Relaxed crystal structures

KSm2Sb3Se8 (Pnma), relaxed in r2SCAN+rVV10:
{"group": "Pnma", "cell": {"a": 16.854, "b": 4.091, "c": 22.027}, "sites": [["K", "4c", 0.2014, 0.25, 0.2422], ["Sm", "4c", 0.0375, 0.25, 0.4095], ["Sm", "4c", 0.2916, 0.25, 0.0444], ["Sb", "4c", 0.037, 0.25, 0.7428], ["Sb", "4c", 0.3543, 0.25, 0.398], ["Sb", "4c", 0.4256, 0.25, 0.5847], ["Se", "4c", 0.0282, 0.25, 0.1698], ["Se", "4c", 0.0735, 0.25, 0.5427], ["Se", "4c", 0.1174, 0.25, 0.0002], ["Se", "4c", 0.1832, 0.25, 0.8217], ["Se", "4c", 0.2109, 0.25, 0.4459], ["Se", "4c", 0.2802, 0.25, 0.6249], ["Se", "4c", 0.3948, 0.25, 0.1768], ["Se", "4c", 0.4061, 0.25, 0.8286]]}

KPb2SbTe4 (C2/m), relaxed in r2SCAN+rVV10:
{"group": "C2/m", "cell": {"a": 15.03, "b": 4.508, "c": 8.482, "beta": 104.12}, "sites": [["Sb", "2a", 0, 0, 0], ["K", "2d", 0, 0.5, 0.5], ["Pb", "4i", 0.2521, 0, 0.7531], ["Te", "4i", 0.1296, 0, 0.3437], ["Te", "4i", 0.6168, 0, 0.9005]]}

KPb2SbTe4 (C2/m), relaxed in r2SCANh:
{"group": "C2/m", "cell": {"a": 15.197, "b": 4.524, "c": 8.614, "beta": 104.45}, "sites": [["Sb", "2a", 0, 0, 0], ["K", "2d", 0, 0.5, 0.5], ["Pb", "4i", 0.2561, 0, 0.7578], ["Te", "4i", 0.1293, 0, 0.3393], ["Te", "4i", 0.6152, 0, 0.9025]]}

K3SbTe3 (P213), relaxed in r2SCAN+rVV10:
{"group": "P2_13", "cell": {"a": 10.304}, "sites": [["Sb", "4a", 0.2819, 0.2819, 0.2819], ["K", "4a", 0.0677, 0.0677, 0.0677], ["K", "4a", 0.576, 0.576, 0.576], ["K", "4a", 0.8266, 0.8266, 0.8266], ["Te", "12b", 0.0243, 0.25, 0.3636]]}

KPb2SbTe4 (R-3m), relaxed in r2SCAN+rVV10:
{"group": "R-3m", "cell": {"a": 4.498, "c": 47.887}, "sites": [["Sb", "3a", 0, 0, 0], ["K", "3b", 0, 0, 0.5], ["Pb", "6c", 0, 0, 0.2506], ["Te", "6c", 0, 0, 0.118], ["Te", "6c", 0, 0, 0.3689]]}

KSr2SbTe4 (R-3m), relaxed in r2SCAN+rVV10:
{"group": "R-3m", "cell": {"a": 4.667, "c": 47.034}, "sites": [["Sb", "3a", 0, 0, 0], ["K", "3b", 0, 0, 0.5], ["Sr", "6c", 0, 0, 0.2493], ["Te", "6c", 0, 0, 0.1185], ["Te", "6c", 0, 0, 0.368]]}

KSr2SbTe4 (C2/m), relaxed in r2SCAN+rVV10:
{"group": "C2/m", "cell": {"a": 15.298, "b": 4.621, "c": 8.264, "beta": 101.94}, "sites": [["Sb", "2a", 0, 0, 0], ["K", "2d", 0, 0.5, 0.5], ["Sr", "4i", 0.2406, 0, 0.7409], ["Te", "4i", 0.1278, 0, 0.3471], ["Te", "4i", 0.6166, 0, 0.8987]]}

KPb3SbTe5 (C2/m), relaxed in r2SCAN+rVV10:
{"group": "C2/m", "cell": {"a": 39.289, "b": 4.511, "c": 7.89, "beta": 94.35}, "sites": [["Sb", "2a", 0, 0, 0], ["Sb", "2d", 0, 0.5, 0.5], ["K", "4i", 0.1984, 0, 0.3964], ["Pb", "4i", 0.0995, 0, 0.7004], ["Pb", "4i", 0.6008, 0, 0.2015], ["Pb", "4i", 0.7034, 0, 0.9052], ["Te", "4i", 0.0432, 0, 0.3475], ["Te", "4i", 0.5431, 0, 0.8494], ["Te", "4i", 0.1431, 0, 0.0448], ["Te", "4i", 0.6426, 0, 0.5548], ["Te", "4i", 0.2471, 0, 0.7649]]}

KSn2SbTe4 (C2/m), relaxed in r2SCAN+rVV10:
{"group": "C2/m", "cell": {"a": 14.755, "b": 4.45, "c": 8.585, "beta": 105.1}, "sites": [["Sb", "2a", 0, 0, 0], ["K", "2d", 0, 0.5, 0.5], ["Sn", "4i", 0.2543, 0, 0.7589], ["Te", "4i", 0.1329, 0, 0.3398], ["Te", "4i", 0.6204, 0, 0.9047]]}

KAg2SbS4 (I-42m), relaxed in r2SCAN+rVV10:
{"group": "I-42m", "cell": {"a": 6.865, "c": 8.351}, "sites": [["K", "2a", 0, 0, 0], ["Sb", "2b", 0, 0, 0.5], ["Ag", "4d", 0, 0.5, 0.25], ["S", "8i", 0.1998, 0.1998, 0.341]]}

KPb3SbTe5 (C2/m), relaxed in r2SCAN+rVV10:
{"group": "C2/m", "cell": {"a": 15.189, "b": 4.517, "c": 20.423, "beta": 98.58}, "sites": [["Sb", "2a", 0, 0, 0], ["Sb", "2d", 0, 0.5, 0.5], ["K", "4i", 0.8969, 0, 0.2967], ["Pb", "4i", 0.2963, 0, 0.099], ["Pb", "4i", 0.5961, 0, 0.1999], ["Pb", "4i", 0.1975, 0, 0.401], ["Te", "4i", 0.6347, 0, 0.0489], ["Te", "4i", 0.9372, 0, 0.1357], ["Te", "4i", 0.233, 0, 0.2397], ["Te", "4i", 0.5583, 0, 0.3608], ["Te", "4i", 0.8628, 0, 0.4583]]}

KGe2SbTe4 (C2/m), relaxed in r2SCAN+rVV10:
{"group": "C2/m", "cell": {"a": 14.496, "b": 4.298, "c": 8.455, "beta": 105.21}, "sites": [["Sb", "2a", 0, 0, 0], ["K", "2d", 0, 0.5, 0.5], ["Ge", "4i", 0.2615, 0, 0.7707], ["Te", "4i", 0.1411, 0, 0.3376], ["Te", "4i", 0.6268, 0, 0.9072]]}

KPb2SbTe4 (R3m), relaxed in r2SCAN+rVV10:
{"group": "R3m", "cell": {"a": 4.504, "c": 47.758}, "sites": [["K", "3a", 0, 0, 0], ["Sb", "3a", 0, 0, 0.7525], ["Pb", "3a", 0, 0, 0.5013], ["Pb", "3a", 0, 0, 0.2504], ["Te", "3a", 0, 0, 0.3838], ["Te", "3a", 0, 0, 0.1216], ["Te", "3a", 0, 0, 0.8704], ["Te", "3a", 0, 0, 0.6191]]}

KPb2SbTe4 (P63/mmc), relaxed in r2SCAN+rVV10:
{"group": "P6_3/mmc", "cell": {"a": 4.49, "c": 32.107}, "sites": [["Sb", "2a", 0, 0, 0], ["K", "2c", "1/3", "2/3", 0.25], ["Pb", "4f", "1/3", "2/3", 0.6235], ["Te", "4f", "1/3", "2/3", 0.0532], ["Te", "4e", 0, 0, 0.1763]]}
